Relaxed surfaces of Li2Cu8Mg2As4S13 (I222)

Miller indices refer to the conventional cell with roughly a = 10.3 Å, b = 10.4 Å, c = 10.4 Å. A slab's termination, or an adsorbate's site, needn't be the most stable one. Unless it was free, the lattice is the bulk crystal's, which may come from another functional.

A (100) slab (8 As, 16 Cu, 4 Li, 4 Mg and 26 S atoms), relaxed in r2SCAN:
58
Lattice="10.3184 0 0 0 10.4764 0 0 0 25.3047" pbc="T T F"
As 8.204 8.337 7.939
As 1.748 2.312 8.007
Li 0.834 6.449 8.202
S 8.863 1.379 8.414
S 1.406 8.769 8.377
Cu 9.982 10.031 8.362
S 6.311 8.867 8.942
S 3.632 1.664 8.954
S 1.389 4.214 9.039
S 8.849 6.513 8.994
Cu 10.269 2.52 9.782
S 5.162 5.196 9.922
Mg 7.535 0.233 10.034
Mg 2.527 10.163 9.982
Cu 7.378 5.258 10.096
Cu 10.272 8.073 10.137
Cu 2.961 5.223 10.317
Cu 5.26 7.405 10.296
Cu 4.451 3.055 10.595
S 8.776 3.826 11.071
S 1.456 6.595 11.26
S 6.083 1.637 11.384
S 1.133 1.162 11.496
S 4.003 8.867 11.45
S 9.008 9.356 11.597
Cu 5.11 5.279 12.151
As 2.639 2.626 12.393
Li 10.241 5.188 12.393
As 7.745 2.54 12.644
As 7.67 7.778 12.582
As 2.458 7.865 12.834
Li 5.174 10.426 12.833
Cu 10.306 0.041 13.075
S 6.407 4.117 13.629
S 3.964 6.4 13.73
S 1.094 3.629 13.776
S 9.333 6.876 13.843
S 3.641 1.357 13.967
S 6.64 9.064 14.155
Cu 0.646 8.294 14.631
Cu 10.156 2.167 14.93
Cu 2.136 10.461 14.909
Cu 8.037 0.019 15.131
Cu 5.144 2.835 15.089
Mg 2.57 4.925 15.244
Mg 7.881 5.471 15.192
S 10.254 10.435 15.305
Cu 5.147 7.758 15.444
S 6.566 1.274 16.232
S 3.708 9.452 16.187
S 9.105 3.629 16.284
S 1.465 6.902 16.272
S 3.691 3.53 16.849
S 6.553 6.617 16.812
Cu 5.434 4.793 16.864
Li 4.264 1.211 17.024
As 3.349 7.55 17.219
As 7.212 3.098 17.287

A (011) slab (8 As, 16 Cu, 4 Li, 4 Mg and 26 S atoms), relaxed in r2SCAN with the first 24 atoms held:
58
Lattice="8.981 0 0 -3.057 8.4447 0 0 0 27.4507" pbc="T T F"
S 2.391 0.189 11.002
Cu 1.765 2.321 11.093
S 3.053 4.158 11.093
As 7.404 4.201 11.069
Cu 4.342 5.995 11.093
As 1.613 8.264 11.116
S -0.453 2.184 11.183
Cu 4.341 3.255 12.69
Cu 1.741 5.078 12.671
S 5.237 1.228 12.781
S -0.478 5.124 12.84
S 5.042 7.197 12.828
Cu 7.537 1.013 12.939
Mg -1.498 7.351 12.912
S 2.29 6.205 14.511
As 1.535 2.129 14.629
S 5.05 4.156 14.588
Li 4.605 0.065 14.768
Li 7.43 4.093 14.768
S 8.3 1.877 14.948
As 4.532 6.326 14.908
S -0.873 8.424 15.025
Cu 4.497 3.146 16.597
Mg 1.495 5.252 16.624
S -0.843 7.895 6.954
S -0.498 1.645 7.16
As 4.688 6.155 7.293
Li -1.266 3.972 7.565
S 5.32 4.054 7.64
S 2.485 5.97 7.564
Li 1.476 8.072 7.569
As 1.559 1.29 7.889
Cu -1.369 7.435 9.129
Mg 7.559 0.911 9.299
S 5.127 1.172 9.35
S -0.414 5.28 9.408
S 5.282 7.055 9.389
Cu 1.811 5.217 9.529
Cu 4.491 3.315 9.557
S 2.206 2.939 16.682
S -0.947 5.403 16.696
Cu 7.65 0.799 16.798
S 5.44 1.046 16.774
Cu -1.815 7.451 16.81
S 5.248 4.533 18.339
S 0.216 0.286 18.384
Cu 4.714 6.747 18.368
As 4.321 0.028 18.49
As -1.455 4.047 18.508
S 2.453 6.478 18.549
Cu 1.464 2.277 18.634
Cu 7.322 0.667 19.373
Cu -1.895 7.091 19.392
Cu 1.356 4.961 19.754
Mg 4.122 3.037 19.894
S -0.903 5.369 20.212
S 5.377 0.955 20.273
S 1.912 3.015 20.638

A (101) slab (8 As, 16 Cu, 4 Li, 4 Mg and 26 S atoms), relaxed in r2SCAN with the first 24 atoms held:
58
Lattice="8.981 0 0 -2.8705 8.5099 0 0 0 27.4359" pbc="T T F"
S -0.475 2.257 11.027
As 1.666 8.376 11.024
S 2.294 0.269 11.119
Cu 1.745 2.427 11.073
S 3.057 4.254 11.073
As 7.408 4.253 11.122
Cu 4.369 6.081 11.073
Cu 4.346 3.328 12.66
Cu 1.769 5.178 12.658
S 5.046 1.224 12.824
S -0.442 5.181 12.835
S 5.241 7.218 12.777
Mg 7.486 1.073 12.915
Li -1.319 7.396 12.981
S 5.237 4.29 14.456
S 2.376 6.328 14.455
As 1.616 2.165 14.608
Cu -1.427 4.265 14.721
Cu 1.614 8.499 14.721
As 4.592 6.477 14.833
S 2.183 0.017 14.986
S -0.663 2.078 14.985
Mg 4.552 3.18 16.526
Li 1.506 5.367 16.46
S -0.547 2.132 7.13
S 2.171 0.113 7.179
As 4.588 6.379 7.292
S 5.141 4.203 7.549
S 2.345 6.214 7.541
As 1.474 2.103 7.89
Cu 7.328 3.906 7.878
Cu 1.368 8.185 7.908
Li 7.455 1.068 9.144
Mg -1.4 7.43 9.222
S 5.08 1.251 9.335
Cu 4.315 3.337 9.424
S -0.439 5.186 9.354
S 5.159 7.249 9.355
Cu 1.796 5.222 9.45
S 5.457 0.902 16.611
S 2.142 3.084 16.644
S -0.885 5.462 16.597
Cu 7.677 0.81 16.75
Cu -1.693 7.522 16.735
Cu 4.863 6.737 18.223
S 0.287 0.382 18.296
As 7.576 4.085 18.343
S 2.601 6.524 18.326
S 5.336 4.529 18.431
As 4.337 0.01 18.472
Cu 1.684 2.247 18.611
Cu 7.416 0.499 19.343
Cu -1.813 7.165 19.291
Mg 1.496 5.005 19.893
S -0.908 5.401 20.137
S 5.474 0.842 20.187
Li 4.449 3.027 20.203
S 2.18 2.921 20.612

A (211) slab (12 As, 24 Cu, 6 Li, 6 Mg and 39 S atoms), relaxed in r2SCAN with the first 36 atoms held:
87
Lattice="8.981 0 0 0.1829 14.7035 0 0 0 27.5345" pbc="T T F"
Cu 7.399 7.373 11.382
S 5.429 10.868 11.453
S 5.347 3.952 11.562
As 7.589 3.555 11.68
As 7.646 11.185 11.707
S 5.658 14.63 11.792
Cu 7.692 0.016 11.93
S 8.291 9.098 12.464
S 8.099 5.627 12.569
Mg 1.559 5.541 12.722
Cu 1.626 9.208 12.707
Cu 1.471 13.114 12.85
Cu 1.312 1.586 12.861
As 4.67 7.329 13.65
Li 4.559 11.028 13.67
S 2.18 11.208 13.735
S 0 0 13.767
As 4.351 0.023 13.81
S 2.184 3.419 13.776
Li 4.605 3.675 13.865
S 2.391 7.44 14.021
Cu 7.693 1.589 14.685
S 5.632 12.947 14.718
Cu 7.852 13.117 14.674
S 5.482 1.679 14.837
Cu 7.537 5.496 14.828
Mg 7.605 9.162 14.812
S 5.237 5.652 15.044
S 5.164 9.089 15.013
Cu 1.472 14.687 15.604
S 8.3 3.479 15.675
S 8.401 11.267 15.784
As 1.535 3.796 15.929
As 1.662 10.87 15.902
S 8.528 7.241 16.015
Cu 1.765 7.331 16.152
S 5.105 2.119 8.145
Cu 4.83 0.013 8.183
S 4.908 12.594 8.188
Mg 7.099 12.89 8.919
Cu 7.125 1.785 8.955
S 5.778 7.391 9.201
Cu 7.208 5.815 9.4
Cu 7.27 8.923 9.409
As 1.84 14.687 9.408
Li 1.566 3.702 9.526
S 8.164 3.874 9.501
S 8.344 10.819 9.517
As 1.543 7.446 9.56
Li 1.824 11.053 9.653
S 8.302 0.063 9.751
Mg 4.574 1.844 10.448
Cu 4.694 12.994 10.448
S 2.581 5.659 10.467
Cu 4.841 5.81 10.478
Cu 4.889 8.937 10.533
S 2.619 9.047 10.644
S 2.109 1.742 10.783
S 2.361 13.03 10.826
S 2.162 1.721 16.749
S 2.193 12.924 16.77
Mg 4.613 12.747 16.881
Cu 4.556 1.737 16.992
Cu 4.126 5.659 17.025
Cu 4.149 9.066 17.05
S 5.134 3.824 17.787
Li 7.582 3.672 17.985
S 3.01 7.349 17.953
S 5.744 14.569 17.969
As 8.095 14.694 18.008
As 7.588 7.215 18.156
S 5.081 10.76 18.18
Li 7.677 11.055 18.239
Cu 1.928 5.523 18.642
Cu 1.786 9.036 18.693
S 8.707 5.524 19.021
S 8.574 8.969 19.046
Mg 1.396 1.818 19.201
Cu 1.873 12.854 19.308
Cu 4.175 0.554 19.44
S 7.982 1.757 19.358
S 8.541 13.01 19.401
As 4.481 2.942 19.706
S 2.512 3.87 20.004
As 4.035 11.738 19.975
S 2.14 10.717 20.082
S 2.368 0.008 20.426
